Relaxed point defects in W3O8Zn3 (R-3m)

Each is one defect in a periodic cell, named by the atoms that it adds and removes. Nearby atoms may have rearranged, and its site needn't be the most stable one. Unless it was free, the lattice is the bulk crystal's, which may come from another functional.

One interstitial O atom (O49W18Zn18, charge -4), loosely relaxed in r2SCAN:
85
Lattice="-8.643 -4.9901 0 -8.643 4.9901 0 -2.881 -1.6634 -10.784" pbc="T T T"
Zn -14.413 -1.774 -10.782
Zn -8.734 -1.641 -10.755
Zn -5.772 -0.082 -9.885
Zn -17.222 0.014 -9.862
Zn -11.581 -0.016 -9.886
O -14.437 1.589 -9.705
O -11.508 -3.298 -9.636
O -8.617 1.661 -9.635
O -4.074 -0.907 -9.532
O -11.463 1.846 -9.472
O -8.672 -3.144 -9.357
O -15.668 -0.969 -9.366
O -13.155 -0.993 -9.412
O -18.8 -0.892 -9.351
O -7.446 -0.926 -9.439
O -14.412 -3.241 -9.283
O -10.005 -0.888 -9.255
W -13.131 2.365 -8.281
W -11.522 -4.772 -8.184
W -7.026 -2.629 -8.198
W -14.405 0.181 -8.156
W -9.883 2.381 -8.167
W -16.041 -2.609 -8.123
W -12.748 -2.601 -8.13
W -10.288 -2.612 -8.103
W -8.628 0.224 -8.138
O -5.737 -1.16 -7.759
O -12.532 0.544 -7.552
O -16.25 0.582 -7.352
O -2.871 -1.64 -7.263
O -8.602 -1.69 -7.005
O -14.407 -1.64 -6.971
O -12.857 -4.071 -6.751
O -9.933 0.867 -6.75
O -10.237 -4.139 -6.689
O -5.728 -3.307 -6.702
O -17.326 -1.82 -6.686
O -11.518 -1.824 -6.719
O -7.315 0.929 -6.714
Zn -5.753 -0.077 -6.03
Zn -17.317 -0.024 -5.839
Zn -11.754 0.819 -5.741
Zn -11.563 -3.339 -5.372
Zn -8.668 1.628 -5.357
Zn -5.505 -2.17 -5.204
Zn -8.565 -1.636 -4.971
Zn -11.614 3.16 -5.005
Zn -14.378 -1.616 -4.926
O -10.157 -2.57 -4.069
O -14.348 0.14 -4.06
O -2.899 0.056 -4.061
O -12.906 -2.601 -4.037
O -7.098 -2.55 -3.972
O -8.654 0.087 -4.024
O -9.944 2.432 -3.997
O -7.262 2.404 -4.028
O -17.274 -0.036 -3.812
O -4.345 -2.45 -3.625
O -11.537 -0.038 -3.593
O -5.791 -0.037 -3.413
W -10.288 -4.089 -2.667
W -11.524 -1.934 -2.632
W -15.639 0.895 -2.645
W -9.907 0.917 -2.595
W -7.405 0.909 -2.57
W -4.136 0.886 -2.587
W -8.631 3.061 -2.622
W -13.191 0.88 -2.538
W -5.83 -1.921 -2.418
O -8.661 -3.508 -1.507
O -15.963 -0.803 -1.471
O -9.95 4.2 -1.487
O -12.836 -0.853 -1.41
O -10.217 -0.822 -1.439
O -11.535 1.465 -1.387
O -5.771 1.513 -1.393
O -7.165 -0.756 -1.305
O -4.459 -0.789 -1.316
O -11.496 -3.375 -1.126
O -8.664 1.655 -1.091
O -14.486 1.517 -1.025
Zn -11.5 3.295 -0.854
Zn -8.701 -1.753 -0.765
Zn -14.425 -1.689 -0.769
Zn -17.193 0.015 -0.064

One interstitial O atom (O49W18Zn18, charge +1, atomic moments summing to 0.9 μB), loosely relaxed in r2SCAN:
85
Lattice="-8.643 -4.9901 0 -8.643 4.9901 0 -2.881 -1.6634 -10.784" pbc="T T T"
Zn -14.38 -1.689 -10.76
Zn -11.54 3.302 -10.758
Zn -11.591 -0.027 -9.987
Zn -5.707 -0.028 -10.041
Zn -8.622 -4.94 -9.862
O -11.518 -3.394 -9.64
O -8.696 1.613 -9.628
O -8.71 -3.016 -9.527
O -14.481 1.569 -9.536
O -18.867 -0.969 -9.359
O -15.682 -1.004 -9.364
O -14.384 -3.253 -9.323
O -10.022 -0.887 -9.281
O -7.292 -0.883 -9.301
O -4.248 -0.988 -9.234
O -13.118 -0.903 -9.176
O -11.612 1.75 -9.236
W -16.042 -2.671 -8.159
W -10.276 -2.655 -8.156
W -7.089 -2.485 -8.172
W -11.495 -4.832 -8.122
W -12.768 -2.7 -8.134
W -8.698 0.199 -8.119
W -13.21 2.301 -8.079
W -9.915 2.356 -8.121
W -14.481 0.075 -7.962
O -7.709 -4.218 -7.79
O -14.345 -1.874 -7.094
O -8.65 -1.685 -7.004
O -11.56 3.276 -6.999
O -12.87 -4.188 -6.717
O -10.167 -4.143 -6.686
O -17.285 -1.808 -6.74
O -11.522 -1.81 -6.725
O -5.856 -1.81 -6.691
O -12.933 0.825 -6.737
O -7.301 0.829 -6.726
O -9.993 0.86 -6.683
O -15.182 0.063 -6.012
Zn -17.17 -0.001 -5.89
Zn -11.47 -0.077 -5.773
Zn -5.775 0.021 -5.791
Zn -11.524 -3.341 -5.4
Zn -8.622 1.681 -5.394
Zn -14.32 1.63 -5.321
Zn -14.444 -1.564 -4.999
Zn -11.485 3.338 -4.986
Zn -8.634 -1.658 -4.945
O -12.878 -2.521 -4.104
O -10.164 -2.53 -4.086
O -8.637 0.112 -4.08
O -2.879 0.099 -4.081
O -9.987 2.462 -4.074
O -7.287 2.468 -4.075
O -7.108 -2.573 -4.02
O -13.015 2.436 -4.008
O -5.763 0 -3.78
O -8.623 -4.969 -3.725
O -14.327 -0.018 -3.711
O -11.519 0.02 -3.741
W -10.271 -4.038 -2.666
W -11.525 -1.869 -2.666
W -9.88 0.964 -2.651
W -7.394 0.971 -2.671
W -4.127 0.962 -2.678
W -7.016 -4.033 -2.583
W -5.75 -1.848 -2.634
W -13.105 0.976 -2.557
W -8.638 3.13 -2.649
O -8.649 -3.437 -1.497
O -7.111 -0.759 -1.54
O -10.217 -0.732 -1.452
O -4.416 -0.745 -1.512
O -5.76 1.525 -1.472
O -11.484 1.573 -1.456
O -15.957 -0.737 -1.444
O -12.834 -0.738 -1.442
O -1.311 -0.733 -1.43
O -11.529 -3.319 -1.178
O -8.632 1.674 -1.151
O -5.75 -3.256 -1.1
Zn -14.395 -1.657 -0.78
Zn -8.651 -1.643 -0.785
Zn -2.882 -1.623 -0.72
Zn -5.861 0.078 -0.067

Zn in place of one W atom (O48W17Zn19, charge -2, atomic moments summing to 1.9 μB), loosely relaxed in r2SCAN:
84
Lattice="-8.643 -4.9901 0 -8.643 4.9901 0 -2.881 -1.6634 -10.784" pbc="T T T"
Zn -14.372 -1.696 -10.741
Zn -8.666 -4.986 -9.99
Zn -5.7 0.031 -9.956
Zn -11.526 -0.077 -9.929
O -5.753 -3.295 -9.63
O -8.67 1.633 -9.626
O -11.513 -3.338 -9.529
O -8.541 -3.157 -9.431
O -18.831 -1.012 -9.435
O -14.525 -3.172 -9.339
O -15.763 -0.883 -9.29
O -9.929 -0.929 -9.303
O -7.295 -0.875 -9.31
O -4.168 -0.918 -9.309
O -13.169 -0.822 -9.343
O -11.534 1.761 -9.3
W -11.352 -4.838 -8.102
W -10.132 -2.73 -8.105
W -16.062 -2.599 -8.128
W -7.004 -2.583 -8.132
Zn -13.022 -2.468 -8.082
W -14.43 0.234 -8.13
W -8.642 0.203 -8.118
W -13.143 2.387 -8.124
W -9.911 2.36 -8.128
O -14.575 -1.569 -6.962
O -8.585 -1.649 -6.978
O -11.509 3.263 -6.976
O -12.877 -4.146 -6.857
O -11.494 -1.748 -6.859
O -7.121 -4.072 -6.688
O -17.322 -1.784 -6.683
O -5.746 -1.757 -6.692
O -13.057 0.864 -6.708
O -9.994 0.86 -6.685
O -7.284 0.892 -6.702
O -10.112 -4.143 -6.582
Zn -11.52 -0.084 -5.879
Zn -5.689 0.036 -5.882
Zn -17.235 -0.032 -5.791
Zn -11.619 -3.271 -5.53
Zn -5.751 -3.317 -5.399
Zn -8.653 1.649 -5.388
Zn -14.435 -1.651 -5.005
Zn -8.652 -1.671 -4.991
Zn -2.871 -1.652 -4.985
O -12.892 -2.531 -4.101
O -10.201 -2.537 -4.116
O -7.126 -2.545 -4.076
O -4.401 -2.539 -4.082
O -14.41 0.102 -4.08
O -8.648 0.089 -4.069
O -2.898 0.13 -4.122
O -10.006 2.444 -4.056
O -7.294 2.442 -4.068
O -17.278 -0.014 -3.76
O -11.525 -0.003 -3.776
O -5.764 0.005 -3.784
W -10.284 -4.037 -2.69
W -7.013 -4.046 -2.655
W -11.522 -1.882 -2.673
W -5.764 -1.882 -2.664
W -13.155 0.944 -2.661
W -7.397 0.931 -2.651
W -4.127 0.947 -2.68
W -9.893 0.928 -2.641
W -8.642 3.092 -2.644
O -8.654 -3.45 -1.506
O -15.961 -0.77 -1.487
O -12.834 -0.756 -1.476
O -10.185 -0.788 -1.477
O -7.092 -0.773 -1.479
O -4.432 -0.757 -1.507
O -1.321 -0.755 -1.481
O -11.527 1.515 -1.474
O -5.759 1.521 -1.482
O -11.516 -3.331 -1.174
O -5.76 -3.322 -1.167
O -8.638 1.647 -1.14
Zn -14.392 -1.659 -0.776
Zn -11.526 3.322 -0.778
Zn -8.629 -1.68 -0.655
Zn -5.753 0.03 -0.003
Zn -0.03 -0.018 -0.008

Zn in place of one W atom (O48W17Zn19, charge -4), loosely relaxed in r2SCAN:
84
Lattice="-8.643 -4.9901 0 -8.643 4.9901 0 -2.881 -1.6634 -10.784" pbc="T T T"
Zn -14.405 -1.675 -10.725
Zn -11.496 -0.111 -9.881
Zn -5.67 0.03 -9.908
Zn -8.716 -4.956 -9.841
O -18.904 -1.078 -9.652
O -5.77 -3.31 -9.608
O -8.52 -3.062 -9.637
O -8.657 1.66 -9.6
O -11.412 -3.4 -9.507
O -14.503 -3.162 -9.346
O -15.759 -0.883 -9.328
O -9.901 -0.941 -9.259
O -7.277 -0.873 -9.322
O -4.151 -0.928 -9.26
O -13.161 -0.83 -9.348
O -11.532 1.74 -9.31
W -11.195 -4.946 -8.119
W -9.966 -2.809 -8.116
W -16.062 -2.585 -8.097
W -7.105 -2.592 -8.15
Zn -12.953 -2.497 -8.146
W -14.445 0.232 -8.106
W -8.578 0.244 -8.084
W -13.143 2.329 -8.092
W -9.964 2.461 -8.149
O -11.408 -1.8 -6.959
O -14.538 -1.585 -6.963
O -12.777 -4.181 -6.948
O -8.587 -1.616 -6.927
O -11.542 3.252 -6.919
O -5.793 -1.74 -6.742
O -10.04 0.897 -6.749
O -7.097 -4.08 -6.628
O -17.304 -1.798 -6.625
O -13.084 0.827 -6.628
O -7.255 0.939 -6.608
O -10.088 -4.152 -6.541
Zn -11.506 -0.13 -5.971
Zn -5.634 0.052 -5.974
Zn -17.205 -0.051 -5.791
Zn -11.621 -3.258 -5.569
Zn -5.759 -3.276 -5.398
Zn -8.701 1.631 -5.397
Zn -8.656 -1.668 -4.966
Zn -2.883 -1.653 -4.957
Zn -14.453 -1.635 -5.012
O -12.887 -2.521 -4.132
O -10.21 -2.533 -4.116
O -7.134 -2.539 -4.055
O -4.416 -2.533 -4.066
O -14.426 0.106 -4.059
O -8.668 0.092 -4.064
O -2.908 0.139 -4.128
O -7.31 2.454 -4.059
O -10.026 2.435 -4.046
O -11.53 -0.005 -3.752
O -5.767 0.012 -3.779
O -17.294 -0.014 -3.746
W -10.297 -4.031 -2.692
W -11.532 -1.874 -2.67
W -7.404 0.934 -2.657
W -4.139 0.963 -2.696
W -7.027 -4.041 -2.64
W -5.775 -1.873 -2.645
W -13.165 0.946 -2.646
W -9.91 0.92 -2.628
W -8.657 3.091 -2.641
O -8.681 -3.445 -1.52
O -15.972 -0.784 -1.513
O -12.85 -0.76 -1.476
O -10.184 -0.799 -1.459
O -7.111 -0.759 -1.494
O -1.375 -0.769 -1.497
O -4.424 -0.737 -1.536
O -11.535 1.516 -1.459
O -5.769 1.567 -1.5
O -11.531 -3.328 -1.172
O -5.77 -3.317 -1.145
O -8.638 1.645 -1.131
Zn -2.934 -1.679 -0.737
Zn -14.413 -1.619 -0.724
Zn -8.612 -1.693 -0.632
Zn -0.151 -0.079 -0.035
Zn -5.753 0.154 -0.034

Zn in place of one W atom (O48W17Zn19, charge -1, atomic moments summing to 0.9 μB), loosely relaxed in r2SCAN:
84
Lattice="-8.643 -4.9901 0 -8.643 4.9901 0 -2.881 -1.6634 -10.784" pbc="T T T"
Zn -14.373 -1.7 -10.747
Zn -17.279 -0.012 -10.01
Zn -5.731 0.025 -9.987
Zn -11.533 -0.054 -9.936
O -5.757 -3.288 -9.629
O -8.679 1.631 -9.626
O -11.551 -3.322 -9.488
O -14.531 -3.18 -9.341
O -8.58 -3.196 -9.35
O -18.815 -0.953 -9.336
O -15.759 -0.888 -9.273
O -9.953 -0.947 -9.297
O -7.317 -0.893 -9.327
O -4.173 -0.881 -9.298
O -13.169 -0.815 -9.344
O -11.532 1.792 -9.316
W -11.384 -4.814 -8.106
W -10.164 -2.715 -8.109
W -16.067 -2.608 -8.128
W -6.993 -2.578 -8.122
W -4.503 -2.592 -8.125
Zn -13.074 -2.432 -8.067
W -14.428 0.242 -8.128
W -8.649 0.198 -8.121
W -9.908 2.342 -8.116
O -8.602 -1.67 -6.989
O -14.584 -1.566 -6.953
O -11.5 3.292 -6.99
O -12.874 -4.146 -6.883
O -11.493 -1.753 -6.875
O -10.055 -4.187 -6.713
O -7.119 -4.067 -6.688
O -17.324 -1.792 -6.684
O -5.74 -1.755 -6.683
O -9.99 0.85 -6.676
O -13.049 0.871 -6.714
O -7.281 0.88 -6.709
Zn -11.524 -0.076 -5.864
Zn -5.699 0.032 -5.865
Zn -17.206 -0.051 -5.779
Zn -11.603 -3.28 -5.544
Zn -8.641 1.642 -5.383
Zn -14.388 1.671 -5.392
Zn -8.635 -1.664 -4.983
Zn -14.438 -1.647 -4.994
Zn -11.51 3.329 -4.98
O -2.888 0.14 -4.153
O -12.887 -2.537 -4.117
O -10.2 -2.549 -4.146
O -7.12 -2.547 -4.073
O -4.396 -2.537 -4.076
O -14.409 0.104 -4.076
O -8.642 0.087 -4.062
O -9.999 2.442 -4.057
O -7.29 2.438 -4.065
O -17.273 -0.012 -3.766
O -11.524 -0.005 -3.784
O -5.76 0.002 -3.787
W -10.277 -4.04 -2.703
W -11.518 -1.885 -2.69
W -5.762 -1.88 -2.659
W -13.15 0.942 -2.66
W -4.123 0.943 -2.694
W -7.012 -4.046 -2.649
W -9.891 0.929 -2.64
W -7.392 0.93 -2.645
W -8.638 3.094 -2.641
O -8.653 -3.453 -1.481
O -15.965 -0.762 -1.468
O -12.83 -0.764 -1.487
O -10.188 -0.792 -1.482
O -7.088 -0.776 -1.452
O -4.433 -0.756 -1.502
O -1.319 -0.752 -1.488
O -11.527 1.512 -1.472
O -5.747 1.518 -1.49
O -11.513 -3.334 -1.193
O -5.756 -3.324 -1.163
O -8.636 1.649 -1.137
Zn -14.389 -1.664 -0.783
Zn -11.518 3.323 -0.784
Zn -8.642 -1.673 -0.654
Zn -5.752 0.015 -0.001
Zn -0.026 -0.01 0.001

Zn in place of one O atom (O47W18Zn19, charge +2), loosely relaxed in r2SCAN:
84
Lattice="-8.643 -4.9901 0 -8.643 4.9901 0 -2.881 -1.6634 -10.784" pbc="T T T"
Zn -2.941 -1.647 -10.759
Zn -8.708 -4.972 -10.016
Zn -11.57 0.023 -9.989
Zn -5.818 0.006 -10.04
O -5.812 -3.295 -9.614
O -8.709 1.664 -9.61
O -11.556 -3.323 -9.542
O -10.294 -5.9 -9.352
O -8.686 -3.128 -9.359
O -14.449 -3.19 -9.27
O -15.762 -0.893 -9.335
O -13.124 -0.894 -9.268
O -7.377 -0.867 -9.282
O -11.594 1.809 -9.256
O -10.042 -0.879 -9.245
O -4.283 -0.86 -9.247
W -11.569 -4.769 -8.054
W -16.099 -2.592 -8.131
W -12.876 -2.563 -8.093
W -10.302 -2.599 -8.063
W -7.073 -2.57 -8.131
W -4.58 -2.574 -8.105
W -14.465 0.241 -8.13
W -8.711 0.232 -8.103
W -9.968 2.393 -8.123
Zn -9.157 -4.733 -7.165
O -8.696 -1.656 -6.981
O -14.487 -1.634 -6.994
O -2.932 -1.646 -6.976
O -13.093 -4.09 -6.832
O -11.656 -1.626 -6.827
O -7.254 -4.18 -6.693
O -5.851 -1.753 -6.685
O -17.308 -1.658 -6.662
O -13.135 0.899 -6.697
O -10.066 0.917 -6.691
O -7.366 0.919 -6.696
Zn -11.59 0.036 -5.784
Zn -5.855 0.009 -5.784
Zn -11.189 -3.533 -5.608
Zn -5.768 -3.269 -5.368
Zn -8.713 1.628 -5.366
Zn -16.369 -0.515 -5.224
Zn -14.211 -1.805 -4.974
Zn -8.629 -1.667 -4.939
Zn -11.516 3.302 -4.937
O -12.73 -2.643 -4.206
O -10.147 -2.598 -4.112
O -14.49 0.052 -4.12
O -8.646 0.094 -4.066
O -2.839 0.092 -4.112
O -13.053 2.433 -4.069
O -7.299 2.514 -4.101
O -7.135 -2.573 -4.045
O -9.998 2.447 -4.033
O -11.535 -0.008 -3.785
O -5.78 -0.005 -3.788
O -17.275 -0.026 -3.631
W -10.267 -4.064 -2.653
W -11.513 -1.905 -2.715
W -5.763 -1.886 -2.652
W -13.161 0.918 -2.664
W -7.39 0.931 -2.653
W -4.121 0.924 -2.711
W -15.657 0.934 -2.591
W -9.899 0.918 -2.635
W -8.65 3.087 -2.588
O -12.834 -0.795 -1.5
O -10.222 -0.783 -1.473
O -7.094 -0.767 -1.472
O -4.451 -0.762 -1.508
O -11.544 1.504 -1.478
O -5.746 1.502 -1.494
O -8.656 -3.456 -1.442
O -15.982 -0.771 -1.408
O -9.974 4.221 -1.417
O -11.545 -3.33 -1.201
O -14.378 1.663 -1.153
O -8.64 1.617 -1.135
Zn -14.4 -1.683 -0.791
Zn -2.916 -1.677 -0.788
Zn -8.654 -1.654 -0.736
Zn -11.569 -0.014 -0.021
Zn -5.792 0.023 -0.011

Zn in place of one O atom (O47W18Zn19, charge -2), loosely relaxed in r2SCAN:
84
Lattice="-8.643 -4.9901 0 -8.643 4.9901 0 -2.881 -1.6634 -10.784" pbc="T T T"
Zn -2.914 -1.656 -10.754
Zn -11.53 -0.01 -9.989
Zn -5.772 -0.015 -9.995
Zn -8.683 -4.983 -9.921
O -14.441 1.616 -9.655
O -8.63 1.69 -9.65
O -11.519 -3.336 -9.566
O -7.323 -0.923 -9.356
O -9.938 -0.849 -9.365
O -10.262 -5.905 -9.325
O -14.375 -3.201 -9.325
O -8.669 -3.15 -9.335
O -4.254 -0.963 -9.344
O -15.72 -0.919 -9.337
O -13.082 -0.945 -9.336
O -11.523 1.78 -9.33
W -7.016 -2.625 -8.152
W -8.632 0.214 -8.17
W -13.164 2.352 -8.169
W -11.586 -4.788 -8.069
W -16.039 -2.627 -8.145
W -12.818 -2.594 -8.123
W -10.3 -2.555 -8.072
W -14.403 0.209 -8.142
W -9.889 2.374 -8.148
O -8.576 -1.568 -7.114
O -11.592 3.205 -7.111
O -14.427 -1.665 -6.999
O -13.097 -4.116 -6.798
O -11.645 -1.59 -6.794
O -17.192 -1.898 -6.696
O -5.763 -1.788 -6.738
O -15.62 0.838 -6.698
O -7.286 0.843 -6.744
O -13.037 0.876 -6.738
O -9.99 0.864 -6.741
Zn -9.767 -4.345 -6.531
Zn -5.845 -0.079 -5.77
Zn -11.513 0.089 -5.768
Zn -11.584 -3.3 -5.533
Zn -16.785 -0.311 -5.414
Zn -8.638 1.527 -5.376
Zn -14.31 1.71 -5.37
Zn -8.717 -2.512 -5.296
Zn -2.193 -1.197 -5.305
Zn -14.378 -1.685 -4.968
O -12.868 -2.562 -4.12
O -14.48 0.086 -4.055
O -9.99 2.465 -4.063
O -7.317 2.492 -4.061
O -7.152 -2.589 -4.043
O -10.236 -2.54 -3.995
O -4.446 -2.541 -4.007
O -8.677 0.099 -4.022
O -2.928 0.145 -4.009
O -11.57 0.009 -3.768
O -5.807 0.004 -3.771
O -17.275 -0.022 -3.493
W -9.918 0.941 -2.654
W -4.178 0.957 -2.652
W -10.328 -4.032 -2.598
W -7.033 -4.043 -2.564
W -11.572 -1.874 -2.648
W -5.797 -1.892 -2.642
W -7.445 0.932 -2.643
W -13.196 0.962 -2.631
W -8.673 3.092 -2.582
O -10.246 -0.76 -1.459
O -7.13 -0.75 -1.461
O -4.49 -0.748 -1.477
O -11.568 1.517 -1.467
O -5.805 1.511 -1.463
O -8.695 -3.44 -1.401
O -16.007 -0.767 -1.36
O -1.369 -0.757 -1.404
O -12.865 -0.75 -1.445
O -11.603 -3.298 -1.143
O -5.771 -3.298 -1.105
O -8.692 1.624 -1.134
Zn -14.423 -1.676 -0.797
Zn -2.941 -1.668 -0.802
Zn -8.68 -1.637 -0.731
Zn -11.555 -0.001 -0.009
Zn -5.794 -0.009 -0.002

Zn in place of one O atom (O47W18Zn19, charge -4), loosely relaxed in r2SCAN:
84
Lattice="-8.643 -4.9901 0 -8.643 4.9901 0 -2.881 -1.6634 -10.784" pbc="T T T"
Zn -11.561 -6.607 -10.765
Zn -11.501 -0.004 -9.969
Zn -5.749 -0.027 -10.014
Zn -8.696 -4.96 -9.919
O -5.765 -3.325 -9.701
O -8.639 1.65 -9.706
O -11.455 -3.365 -9.568
O -14.346 -3.211 -9.392
O -13.051 -0.955 -9.391
O -15.732 -0.903 -9.411
O -9.937 -0.881 -9.363
O -7.326 -0.894 -9.408
O -11.54 1.8 -9.389
O -10.242 -5.914 -9.329
O -8.639 -3.143 -9.327
O -4.221 -0.925 -9.347
W -16.037 -2.629 -8.218
W -12.796 -2.598 -8.176
W -6.975 -2.583 -8.197
W -14.393 0.224 -8.212
W -8.621 0.211 -8.192
W -9.892 2.335 -8.202
W -13.143 2.366 -8.19
W -11.529 -4.785 -8.042
W -10.264 -2.59 -8.047
O -14.41 -1.669 -7.275
O -8.543 -1.56 -7.124
O -11.565 3.189 -7.124
O -13.087 -4.103 -6.827
O -17.265 -1.898 -6.822
O -11.643 -1.589 -6.828
O -15.643 0.929 -6.818
O -13.049 0.874 -6.764
O -9.979 0.862 -6.753
O -7.283 0.878 -6.765
O -5.74 -1.78 -6.745
Zn -9.665 -4.394 -6.462
Zn -5.841 -0.047 -5.779
Zn -11.527 0.083 -5.776
Zn -11.551 -3.3 -5.553
Zn -16.52 -0.447 -5.442
Zn -8.598 1.599 -5.385
Zn -14.323 1.652 -5.376
Zn -8.689 -2.551 -5.3
Zn -2.15 -1.176 -5.301
Zn -14.488 -1.605 -4.976
O -12.883 -2.534 -4.149
O -9.985 2.477 -4.065
O -7.139 -2.567 -4.048
O -10.248 -2.511 -4.004
O -4.463 -2.5 -3.991
O -8.703 0.127 -4.005
O -2.944 0.17 -4.016
O -14.382 0.203 -3.912
O -7.353 2.377 -3.923
O -5.83 0.023 -3.769
O -11.576 0.051 -3.764
O -8.659 -4.973 -3.456
W -11.601 -1.845 -2.67
W -4.202 1 -2.672
W -10.344 -4.001 -2.603
W -5.819 -1.838 -2.632
W -7.499 0.922 -2.592
W -13.193 1.05 -2.579
W -9.95 0.966 -2.641
W -8.698 3.109 -2.562
W -7.043 -3.994 -2.547
O -10.271 -0.754 -1.454
O -12.883 -0.709 -1.456
O -4.505 -0.69 -1.466
O -5.832 1.53 -1.467
O -8.735 -3.404 -1.391
O -16.015 -0.734 -1.353
O -7.137 -0.75 -1.398
O -1.393 -0.701 -1.395
O -11.549 1.545 -1.411
O -11.637 -3.26 -1.157
O -5.793 -3.225 -1.078
O -8.737 1.642 -1.1
Zn -14.427 -1.655 -0.847
Zn -2.957 -1.623 -0.842
Zn -8.709 -1.614 -0.723
Zn -11.552 0.003 -0.024
Zn -5.802 0.004 0

Zn in place of one O atom (O47W18Zn19, charge +1, atomic moments summing to 0.9 μB), loosely relaxed in r2SCAN:
84
Lattice="-8.643 -4.9901 0 -8.643 4.9901 0 -2.881 -1.6634 -10.784" pbc="T T T"
Zn -2.95 -1.646 -10.755
Zn -8.729 -4.96 -10.008
Zn -11.576 0.006 -9.982
Zn -5.812 0.014 -10.011
O -5.822 -3.288 -9.617
O -8.72 1.665 -9.616
O -11.542 -3.333 -9.549
O -10.291 -5.916 -9.358
O -8.677 -3.117 -9.379
O -14.507 -3.166 -9.342
O -15.802 -0.874 -9.306
O -13.177 -0.856 -9.34
O -10.033 -0.874 -9.26
O -7.374 -0.87 -9.281
O -4.277 -0.876 -9.266
O -11.59 1.8 -9.256
W -16.097 -2.596 -8.146
W -12.886 -2.562 -8.124
W -7.081 -2.573 -8.126
W -4.581 -2.573 -8.111
W -14.466 0.244 -8.144
W -8.715 0.235 -8.109
W -9.966 2.395 -8.122
W -11.547 -4.759 -8.04
W -10.297 -2.619 -8.047
Zn -9.165 -4.703 -7.098
O -2.929 -1.659 -6.978
O -14.484 -1.634 -7.008
O -8.683 -1.645 -6.976
O -13.002 -4.092 -6.721
O -5.842 -1.752 -6.685
O -17.302 -1.651 -6.678
O -11.611 -1.689 -6.731
O -15.867 0.816 -6.671
O -13.123 0.891 -6.708
O -10.06 0.918 -6.68
O -7.351 0.921 -6.698
Zn -11.583 0.014 -5.798
Zn -5.824 0.018 -5.796
Zn -11.258 -3.495 -5.619
Zn -5.768 -3.275 -5.378
Zn -8.704 1.629 -5.374
Zn -16.352 -0.535 -5.225
Zn -14.203 -1.807 -5.004
Zn -8.641 -1.677 -4.944
Zn -11.516 3.317 -4.944
O -12.755 -2.63 -4.165
O -10.159 -2.602 -4.108
O -14.491 0.051 -4.121
O -8.649 0.088 -4.072
O -2.842 0.1 -4.11
O -13.054 2.436 -4.077
O -7.302 2.514 -4.112
O -7.137 -2.573 -4.047
O -10.001 2.447 -4.039
O -11.538 -0.011 -3.78
O -5.778 -0.006 -3.782
O -17.277 -0.029 -3.632
W -10.274 -4.063 -2.65
W -11.513 -1.911 -2.697
W -5.763 -1.89 -2.653
W -13.161 0.919 -2.669
W -7.39 0.929 -2.659
W -4.116 0.925 -2.696
W -15.659 0.933 -2.595
W -9.899 0.915 -2.642
W -8.649 3.083 -2.591
O -12.836 -0.789 -1.501
O -10.209 -0.782 -1.487
O -7.102 -0.77 -1.485
O -4.456 -0.769 -1.506
O -11.546 1.512 -1.492
O -5.749 1.503 -1.493
O -8.653 -3.462 -1.444
O -15.983 -0.773 -1.415
O -9.972 4.213 -1.424
O -11.539 -3.336 -1.184
O -14.381 1.659 -1.157
O -8.64 1.615 -1.144
Zn -14.399 -1.68 -0.788
Zn -2.916 -1.677 -0.783
Zn -8.655 -1.663 -0.725
Zn -11.57 -0.007 -0.015
Zn -5.803 0.03 -0.003

Zn in place of one O atom (O47W18Zn19, charge -3, atomic moments summing to 0.9 μB), loosely relaxed in r2SCAN:
84
Lattice="-8.643 -4.9901 0 -8.643 4.9901 0 -2.881 -1.6634 -10.784" pbc="T T T"
Zn -8.681 -1.668 -10.781
Zn -2.922 -1.653 -10.752
Zn -11.535 -0.021 -9.977
Zn -5.765 -0.003 -9.977
Zn -8.701 -4.974 -9.916
O -14.444 1.627 -9.653
O -11.538 -3.323 -9.575
O -8.641 1.687 -9.65
O -14.427 -3.18 -9.389
O -8.661 -3.139 -9.364
O -13.12 -0.909 -9.39
O -9.942 -0.852 -9.366
O -7.319 -0.922 -9.351
O -10.267 -5.919 -9.349
O -4.254 -0.96 -9.348
O -15.749 -0.904 -9.321
O -11.521 1.777 -9.329
W -16.036 -2.63 -8.153
W -14.403 0.209 -8.152
W -8.635 0.21 -8.171
W -13.161 2.357 -8.168
W -11.549 -4.772 -8.066
W -12.858 -2.571 -8.135
W -10.291 -2.596 -8.066
W -7.022 -2.625 -8.148
W -9.89 2.378 -8.143
O -8.569 -1.573 -7.115
O -11.582 3.201 -7.113
O -14.44 -1.657 -7.001
O -13.05 -4.121 -6.757
O -11.616 -1.625 -6.759
O -17.18 -1.903 -6.693
O -5.76 -1.791 -6.733
O -15.609 0.835 -6.693
O -7.276 0.841 -6.75
O -13.033 0.869 -6.743
O -9.986 0.863 -6.733
Zn -9.74 -4.366 -6.525
Zn -5.814 -0.071 -5.781
Zn -11.511 0.063 -5.78
Zn -11.572 -3.306 -5.536
Zn -16.762 -0.324 -5.396
Zn -8.63 1.528 -5.38
Zn -14.309 1.705 -5.372
Zn -8.723 -2.538 -5.308
Zn -2.172 -1.179 -5.315
Zn -14.373 -1.691 -4.977
O -12.876 -2.561 -4.107
O -9.988 2.465 -4.059
O -7.318 2.49 -4.055
O -7.152 -2.589 -4.04
O -10.245 -2.54 -3.993
O -4.447 -2.539 -4.011
O -14.48 0.084 -4.049
O -8.678 0.099 -4.024
O -2.934 0.145 -4.003
O -11.572 0.009 -3.766
O -5.808 0.004 -3.767
O -17.282 -0.021 -3.478
W -9.921 0.941 -2.657
W -10.333 -4.029 -2.593
W -7.036 -4.044 -2.563
W -11.575 -1.872 -2.641
W -5.8 -1.889 -2.642
W -7.441 0.93 -2.641
W -13.193 0.961 -2.633
W -4.181 0.959 -2.645
W -8.673 3.094 -2.577
O -10.241 -0.76 -1.474
O -7.136 -0.753 -1.466
O -4.491 -0.748 -1.474
O -11.57 1.526 -1.476
O -5.808 1.512 -1.454
O -8.695 -3.435 -1.403
O -16.007 -0.766 -1.359
O -1.37 -0.759 -1.4
O -12.873 -0.744 -1.446
O -11.604 -3.297 -1.135
O -5.771 -3.298 -1.109
O -8.69 1.622 -1.134
Zn -14.425 -1.674 -0.79
Zn -2.943 -1.666 -0.793
Zn -8.685 -1.635 -0.721
Zn -11.562 0.006 -0.01
